Relaxed crystal structures

ThSn3 (Pm-3m), relaxed in PBEsol:
{"group": "Pm-3m", "cell": {"a": 4.688}, "sites": [["Th", "1a", 0, 0, 0], ["Sn", "3c", 0, 0.5, 0.5]]}

ThGa3 (Pm-3m), relaxed in r2SCAN:
{"group": "Pm-3m", "cell": {"a": 4.404}, "sites": [["Th", "1a", 0, 0, 0], ["Ga", "3c", 0, 0.5, 0.5]]}

ThCd3 (Pm-3m), relaxed in r2SCAN:
{"group": "Pm-3m", "cell": {"a": 4.683}, "sites": [["Th", "1a", 0, 0, 0], ["Cd", "3c", 0, 0.5, 0.5]]}

ThIn3 (I4/mmm), relaxed in r2SCAN:
{"group": "I4/mmm", "cell": {"a": 4.554, "c": 10.349}, "sites": [["Th", "2a", 0, 0, 0], ["In", "2b", 0, 0, 0.5], ["In", "4d", 0, 0.5, 0.25]]}

ThHg3 (Fm-3m), relaxed in r2SCAN:
{"group": "Fm-3m", "cell": {"a": 7.33}, "sites": [["Th", "4a", 0, 0, 0], ["Hg", "4b", 0.5, 0.5, 0.5], ["Hg", "8c", 0.25, 0.25, 0.25]]}

ThPt3 (I4/mmm), relaxed in r2SCAN:
{"group": "I4/mmm", "cell": {"a": 4.18, "c": 8.681}, "sites": [["Th", "2a", 0, 0, 0], ["Pt", "2b", 0, 0, 0.5], ["Pt", "4d", 0, 0.5, 0.25]]}

ThPd3 (I4/mmm), relaxed in r2SCAN:
{"group": "I4/mmm", "cell": {"a": 4.178, "c": 8.546}, "sites": [["Th", "2a", 0, 0, 0], ["Pd", "2b", 0, 0, 0.5], ["Pd", "4d", 0, 0.5, 0.25]]}
